Relaxed surfaces of YScSr3O6 (R-3c)

Miller indices refer to the conventional cell with roughly a = 9.8 Å, c = 11.6 Å. A slab's termination, or an adsorbate's site, needn't be the most stable one. Unless it was free, the lattice is the bulk crystal's, which may come from another functional.

A (11-20) slab (36 O, 6 Sc, 18 Sr and 6 Y atoms), relaxed in r2SCAN:
66
Lattice="6.8953 0 0 -0.4143 9.595 0 0 0 28.8837" pbc="T T F"
Sr 0.919 0.654 7.938
Sr 2.322 4.143 7.938
O 0.313 6.057 7.928
O 2.513 8.335 7.928
Sr 4.861 7.196 8.327
O 3.029 1.895 8.575
O 0.212 2.902 8.575
O 5.58 0.15 8.836
O 4.556 4.647 8.836
Y 5.068 2.399 9.408
Sc 6.591 4.824 9.411
Sc 3.131 9.568 9.411
Y 1.413 7.196 9.47
O 1.733 5.017 10.158
O 1.093 9.375 10.158
O 6.273 6.646 10.473
O 3.449 7.746 10.473
Sr 1.62 2.399 10.894
O 4.124 1.174 11.089
O 6.012 3.624 11.089
Sr 3.97 5.433 11.316
Sr 5.751 8.959 11.316
Sr 0.518 5.461 12.616
Sr 2.308 8.931 12.616
O 0.597 1.199 12.805
O 2.644 3.599 12.805
Sr 5.068 2.399 13.05
O 2.867 6.633 13.459
O -0.041 7.76 13.459
O 5.228 5.043 13.76
O 4.494 9.35 13.76
Sc 0 0 14.442
Sc 3.241 4.797 14.442
Y 4.861 7.196 14.422
Y 1.62 2.399 14.462
O 1.987 0.245 15.123
O 1.253 4.552 15.123
O 6.522 1.835 15.424
O 3.614 2.962 15.424
Sr 1.413 7.196 15.833
O 3.837 5.996 16.079
O 5.884 8.396 16.079
Sr 4.173 0.664 16.268
Sr 5.963 4.134 16.268
Sr 0.73 0.636 17.568
Sr 2.511 4.162 17.568
O 0.469 5.971 17.795
O 2.357 8.421 17.795
Sr 4.861 7.196 17.99
O 3.033 1.849 18.411
O 0.208 2.949 18.411
O 5.388 0.22 18.725
O 4.748 4.578 18.725
Y 5.068 2.399 19.413
Sc 3.351 0.026 19.472
Sc -0.11 4.771 19.472
Y 1.413 7.196 19.476
O 1.925 4.948 20.048
O 0.901 9.445 20.048
O 6.269 6.693 20.308
O 3.453 7.7 20.308
Sr 1.62 2.399 20.557
Sr 4.159 5.451 20.946
Sr 5.563 8.941 20.946
O 3.968 1.26 20.956
O 6.168 3.538 20.956

A (12-32) slab (48 O, 8 Sc, 24 Sr and 8 Y atoms), relaxed in r2SCAN:
88
Lattice="9.6039 0 0 -0.2974 12.0584 0 0 0 26.8196" pbc="T T F"
Y 6.727 7.119 7.83
O 7.65 9.114 7.94
O 8.707 6.305 8.01
Sr -0.198 10.866 8.226
O 4.923 6.082 8.26
O 1.165 8.844 8.445
Sr 1.69 5.763 8.536
O 0.67 3.618 8.874
Sr 5.121 3.799 8.919
O 7.283 2.898 9.044
Sc 9.06 7.98 9.12
Sc 8.95 1.926 9.183
O 1.41 0.722 9.35
O 8.119 0.093 9.578
Sr 3.372 11.892 9.797
O 7.118 7.362 10
Sr 6.576 9.996 9.999
O 4.018 9.394 10.063
Sr 8.342 4.904 10.183
Y 1.87 2.732 10.414
O 3.039 4.774 10.424
O 4.1 2.107 10.524
O 0.68 6.934 10.514
Y 1.802 8.93 10.535
O 9.168 9.592 10.559
Sr 4.819 6.828 10.726
O 9.327 2.304 11.148
O 6.006 4.478 11.14
Sr 6.667 1.673 11.323
Sr -0.119 11.789 11.638
O 2.237 10.878 11.735
O 5.207 11.603 11.694
Sc 4.144 3.792 11.943
Sc 4.089 9.821 12.103
Sr 8.251 7.974 12.382
O 2.907 8.134 12.415
O 5.958 8.933 12.396
Sr 1.732 5.92 12.553
O 2.343 3.096 12.662
O 8.704 5.195 12.697
O 4.324 5.47 13.172
Sr 3.579 0.777 13.273
Y 6.518 4.766 13.301
O 7.879 0.752 13.431
O 5.337 2.806 13.388
Sr 0.034 2.781 13.546
Y 6.401 10.851 13.519
O 8.594 10.147 13.647
O 4.214 10.422 14.122
O 1.269 0.463 14.158
Sr 1.583 9.697 14.266
O 6.96 6.684 14.424
O 0.408 7.482 14.405
Sr 4.668 7.643 14.437
Sc 8.83 5.796 14.717
Sc 8.774 11.825 14.876
O 7.712 4.014 15.126
O 1.078 4.739 15.084
Sr 3.433 3.828 15.182
Sr 6.549 1.885 15.497
O 3.889 1.255 15.672
O 6.912 11.138 15.679
Sr 8.1 8.789 16.093
O 9.116 1.451 16.296
O 3.75 6.025 16.261
Y 1.513 6.686 16.285
O 2.635 8.683 16.306
Y 1.742 0.827 16.406
O 0.276 10.843 16.396
Sr 4.577 10.712 16.637
Sr 6.343 5.62 16.821
O 8.9 6.222 16.757
O 5.801 8.255 16.819
Sr -0.057 3.725 17.023
O 5.097 3.465 17.242
O 2.202 2.837 17.469
Sc 4.266 1.632 17.637
Sc 3.858 7.637 17.7
O 5.934 0.66 17.775
Sr 7.798 11.817 17.901
O 2.645 11.998 17.945
Sr 1.624 9.854 18.284
O 2.15 6.773 18.375
Sr 3.513 4.751 18.594
O 7.995 9.535 18.56
O 4.212 9.311 18.809
O 5.268 6.503 18.88
Y 6.191 8.498 18.99

A (21-31) slab (48 O, 8 Sc, 24 Sr and 8 Y atoms), relaxed in r2SCAN with the first 42 atoms held:
88
Lattice="6.8953 0 0 -0.6214 15.2194 0 0 0 29.4305" pbc="T T F"
O 1.576 5.87 11.918
Y 1.206 8.124 11.982
O 4.816 10.844 12.206
O 5.887 4.197 12.371
O 2.455 12.45 12.441
Sr 1.872 14.888 12.411
O 6.11 7.281 12.72
Sc 2.826 10.393 12.762
O -0.457 13.505 12.804
Sr 3.78 5.897 13.113
O 3.198 8.335 13.083
O 0.387 1.369 13.153
O 0.836 9.941 13.318
Y 4.447 12.661 13.542
O 4.077 14.915 13.606
Sr 4.861 2.421 13.814
O 2.439 3.658 13.939
Sr 5.527 9.185 14.243
Sc 6.067 14.929 14.322
Sr 0.332 5.454 14.4
O 3.421 10.982 14.704
Sr 0.999 12.218 14.829
O 1.161 14.943 15.038
Y 1.413 1.978 15.102
O 5.023 4.698 15.325
Sr 2.08 8.743 15.531
O 5.473 13.27 15.491
O 2.662 6.304 15.561
O 6.317 1.135 15.84
Sc 3.033 4.247 15.882
O -0.25 7.359 15.923
O 3.405 2.19 16.203
Sr 3.366 14.97 16.232
O -0.027 10.443 16.272
O 1.044 3.795 16.438
Y 4.654 6.515 16.662
O 4.284 8.77 16.725
Sr 4.447 11.495 16.934
O 2.025 12.731 17.059
Sr 5.734 3.04 17.363
Sc 6.274 8.784 17.442
Sr -0.082 14.528 17.52
O 2.131 0.732 7.761
Sr 0.54 2.45 8.362
Y 0.748 14.366 8.965
O 5.263 1.749 9.15
Sc 3.311 1.274 9.366
O 2.783 3.342 9.387
Sr 2.115 5.694 9.521
O -0.027 4.369 9.748
O 6.025 13.076 9.742
O 2.683 14.275 9.904
O 0.142 7.553 10.147
Sr 3.743 12.138 10.168
O 1.144 0.832 10.266
Y 4.807 3.566 10.401
O 4.357 5.92 10.561
O 2.438 9.886 10.788
Sr 4.673 8.425 10.911
Sr 5.879 0.162 11.2
Sc 6.42 5.853 11.151
Sr 0.204 11.646 11.439
O 3.841 1.809 11.493
Sr 1.415 3.08 11.75
O 3.542 4.916 17.853
Sr 1.09 5.993 17.956
O 1.419 8.712 18.079
Y 0.99 11.074 18.298
O 4.619 13.74 18.399
O 2.896 0.13 18.602
O 5.5 7.106 18.609
Sr 2.406 2.55 18.655
O 0.028 1.311 18.797
O 5.815 10.277 18.861
Sr 3.656 8.957 19.12
Sc 2.578 13.374 19.054
O 3.031 11.22 19.2
O 0.101 4.359 19.404
O 0.542 12.921 19.529
O 4.703 2.672 19.689
Y 4.945 0.438 19.84
Sr 4.832 5.043 19.905
Sr 5.173 12.29 20.27
Sc -0.026 2.498 20.476
O 1.822 2.249 20.942
O 3.285 13.919 20.85
Sr 1.035 15.169 21.17
O 6.308 0.776 21.439

A (10-10) slab (48 O, 8 Sc, 24 Sr and 8 Y atoms), relaxed in r2SCAN:
88
Lattice="9.8969 0 0 0 11.5788 0 0 0 26.9933" pbc="T T F"
O 4.183 1.214 7.929
O 5.714 7.003 7.929
O 3.66 4.258 8.207
O 6.237 10.047 8.207
Sr 2.143 0.846 9.034
Sc 4.791 5.674 9.013
Sr 7.754 6.636 9.034
Sc 5.106 11.464 9.013
Y 4.898 2.794 9.204
O 6.539 4.411 9.227
Y 4.999 8.584 9.204
O 3.358 10.2 9.227
Sr 8.352 2.952 9.39
Sr 1.545 8.741 9.39
O 6.706 1.224 9.539
O 3.191 7.013 9.539
Sr 1.94 4.788 9.674
Sr 7.956 10.577 9.674
O 9.337 5.213 10.346
O 0.56 11.003 10.346
O 0.861 2.569 10.457
O 9.036 8.358 10.457
O 3.966 1.289 10.703
O 5.931 7.078 10.703
O 4.246 4.452 10.904
O 5.651 10.241 10.904
Y 0 1.003 11.922
O 8.237 2.601 11.851
Sr 6.573 4.828 11.851
Y 0 6.792 11.922
O 1.66 8.39 11.851
Sr 3.323 10.617 11.851
Sc 9.885 3.911 12.009
Sc 0.012 9.7 12.009
Sr 6.266 0.931 12.057
Sr 3.631 6.72 12.057
O 1.618 5.216 12.197
O 8.279 11.005 12.197
Sr 3.193 2.88 12.41
Sr 6.704 8.67 12.41
O 8.906 5.228 13.233
O 0.99 11.018 13.233
O 0.712 2.569 13.404
O 9.185 8.358 13.404
O 5.66 3.221 13.59
O 4.237 9.01 13.59
O 3.958 0.561 13.76
O 5.939 6.351 13.76
Sr 8.142 2.909 14.584
Sr 1.755 8.698 14.584
O 6.566 0.573 14.797
O 3.331 6.363 14.797
Sr 1.318 4.859 14.937
Sr 8.579 10.648 14.937
Sc 4.936 1.878 14.984
Sc 4.961 7.668 14.984
Sr 1.625 0.962 15.142
O 3.289 3.189 15.143
Y 4.948 4.787 15.071
Sr 8.272 6.751 15.142
O 6.608 8.978 15.143
Y 4.948 10.576 15.071
O 9.194 1.338 16.089
O 0.703 7.127 16.089
O 8.914 4.501 16.291
O 0.983 10.29 16.291
O 5.809 3.221 16.536
O 4.087 9.01 16.536
O 4.388 0.576 16.648
O 5.509 6.366 16.648
Sr 6.889 1.001 17.319
Sr 3.008 6.791 17.319
O 1.758 4.565 17.454
O 8.139 10.355 17.454
Sr 3.404 2.837 17.603
Sr 6.493 8.627 17.603
O 1.59 1.378 17.766
Y 9.847 2.995 17.789
O 8.306 7.168 17.766
Y 0.05 8.784 17.789
Sc 9.739 0.115 17.98
Sr 7.091 4.943 17.96
Sc 0.158 5.904 17.98
Sr 2.806 10.733 17.96
O 8.608 1.532 18.786
O 1.289 7.321 18.786
O 9.131 4.576 19.064
O 0.766 10.365 19.064
